Relaxed structures: Si0.25Ge0.65625Sn0.09375/Ge on Si0.25Ge0.65625Sn0.09375(110)

Each layer is strained to the substrate's lattice, and an alloy is one quasirandom cell.

Bulk Si0.25Ge0.65625Sn0.09375, strained in its (110) plane (21 Ge, 8 Si and 3 Sn atoms), relaxed in r2SCAN+rVV10:
32
Lattice="8.0299 0 0 0 11.356 0 0 0 8.0218" pbc="T T T"
Si 4.112 0.059 0.992
Ge 7.938 0.071 0.995
Ge 1.993 4.333 1.003
Ge 6.036 4.304 0.974
Ge 4.037 5.682 1.021
Si 8.003 5.701 0.993
Sn 2.027 9.93 0.978
Ge 5.999 9.928 0.979
Ge 8.004 1.535 2.921
Ge 4.056 1.437 2.977
Ge 2.024 2.873 2.982
Ge 6.014 2.917 2.985
Si 4.044 7.024 2.993
Si 7.992 7.024 2.977
Ge 2.013 8.284 2.972
Ge 6.005 8.45 2.985
Ge 4.107 0.046 5.025
Sn 7.947 0.067 5.021
Ge 2.008 4.28 5.013
Ge 6.021 4.256 5.042
Ge 4.036 5.683 5.001
Ge 8.005 5.702 5.025
Sn 2.083 9.81 5.032
Ge 5.953 9.815 5.037
Ge 2.028 2.881 7.044
Si 6.012 2.919 7.042
Ge 4.041 7.074 7.041
Si 1.984 8.308 7.048
Si 6.028 8.478 7.042
Ge 4.08 1.47 7.051
Ge 7.978 1.57 7.106
Si 7.992 7.072 7.052

Bulk Ge, strained in its (110) plane (Ge), relaxed in r2SCAN+rVV10:
{"group": "Imma", "cell": {"a": 3.989, "b": 4.015, "c": 5.678}, "sites": [["Ge", "4e", 0, 0.25, 0.1246]]}

A superlattice of the two layers (106 Ge, 16 Si and 6 Sn atoms), relaxed in r2SCAN:
128
Lattice="8.0299 0 0 0 11.356 0 0 0 32.0011" pbc="T T T"
Si 4.108 0.078 1.042
Ge 7.942 0.074 0.983
Ge 1.99 4.312 1.011
Ge 6.042 4.313 0.975
Ge 4.025 5.696 0.993
Si 8.021 5.69 1.046
Sn 2.035 9.948 0.987
Ge 5.994 9.96 1.04
Ge 8 1.563 2.897
Ge 4.06 1.457 3.011
Ge 2.03 2.883 3.005
Ge 6.009 2.944 3
Si 4.046 7.013 2.99
Si 7.993 7.025 3.006
Ge 2.017 8.275 2.962
Ge 6.002 8.447 3.006
Ge 4.111 0.05 5.04
Sn 7.945 0.077 4.997
Ge 2.007 4.291 5.029
Ge 4.036 5.692 5.01
Sn 2.083 9.816 5.024
Ge 6.025 4.271 5.062
Ge 8.008 5.715 5.051
Ge 5.954 9.817 5.052
Ge 4.04 7.089 7.047
Ge 4.083 1.477 7.058
Ge 7.98 1.569 7.1
Ge 2.029 2.885 7.05
Si 6.015 2.924 7.054
Si 7.997 7.088 7.066
Si 1.984 8.329 7.062
Si 6.031 8.486 7.054
Si 4.116 0.069 9.014
Ge 7.937 0.078 9.021
Ge 1.992 4.339 9.025
Ge 6.04 4.315 9.005
Ge 4.036 5.691 9.047
Si 8.008 5.711 9.015
Sn 2.031 9.94 9.03
Ge 5.998 9.936 9.005
Ge 4.06 1.45 10.987
Ge 8 1.542 10.953
Ge 2.024 2.877 10.999
Ge 6.016 2.936 11.023
Si 4.044 7.029 11.022
Si 7.993 7.03 10.99
Ge 2.013 8.292 11.036
Ge 6.006 8.452 11.002
Ge 4.108 0.045 13.013
Ge 2.005 4.287 13.023
Ge 4.028 5.696 13.034
Ge 8.017 5.719 13.031
Sn 7.943 0.068 13.058
Ge 6.026 4.268 13.093
Sn 2.084 9.817 13.111
Ge 5.949 9.813 13.05
Ge 4.063 1.458 15.024
Ge 2.029 2.873 15.036
Si 8.012 7.109 15.032
Si 6.028 8.462 15.042
Si 6.007 2.891 15.078
Ge 4.026 7.081 15.083
Ge 7.992 1.551 15.164
Si 1.99 8.381 15.191
Ge 2.009 4.284 17.033
Ge 6.013 4.253 17.04
Ge 8.009 5.687 16.987
Ge 1.999 9.91 17.033
Ge 6.026 9.905 16.98
Ge 4.017 11.33 16.991
Ge 8.023 11.346 17.049
Ge 4.027 5.666 17.07
Ge 4.009 1.397 19.002
Ge 2 2.823 19.009
Ge 6.024 2.808 19.019
Ge 4.013 7.112 19.04
Ge 8.028 7.096 19.007
Ge 2.001 8.523 19.047
Ge 6.025 8.519 19.014
Ge 0.001 1.392 19.051
Ge 2.008 4.245 21.012
Ge 6.018 4.244 21.008
Ge 4.014 5.666 21.019
Ge 8.027 5.661 21.004
Ge 2.004 9.931 21.038
Ge 6.022 9.936 21.017
Ge 0.001 11.345 21.048
Ge 4.01 11.348 21.018
Ge 4.015 1.416 23.019
Ge 8.027 1.421 23.028
Ge 2.007 2.834 23.02
Ge 6.02 2.834 23.013
Ge 4.016 7.083 23.018
Ge 8.027 7.082 23.011
Ge 2.007 8.495 23.011
Ge 6.02 8.503 23.011
Ge 2.009 4.256 25.02
Ge 6.02 4.251 25.011
Ge 4.017 5.669 25.018
Ge 8.027 5.669 25.023
Ge 2.005 9.928 24.989
Ge 6.023 9.927 25.012
Ge 0 11.345 25.01
Ge 4.013 11.343 25.017
Ge 0.003 1.414 27
Ge 4.012 1.407 27.025
Ge 2.008 2.832 27.018
Ge 6.021 2.818 26.999
Ge 0.002 7.094 27.028
Ge 4.014 7.097 27.01
Ge 2.008 8.513 26.976
Ge 6.022 8.511 27.018
Ge 0.002 -0.001 28.993
Ge 2.012 4.253 29.023
Ge 6.02 4.251 28.981
Ge 4.025 5.666 29
Ge 8.021 5.663 29.031
Ge 2.004 9.934 28.957
Ge 6.027 9.941 29.016
Ge 4.014 11.355 29.042
Ge 2.001 8.452 30.883
Ge 8.017 1.44 30.971
Ge 2.007 2.844 31.036
Ge 6.027 2.865 30.991
Ge 4.029 7.099 30.985
Ge 6.025 8.533 31.026
Ge 4.034 1.432 31.055
Ge 8.014 7.069 31.053
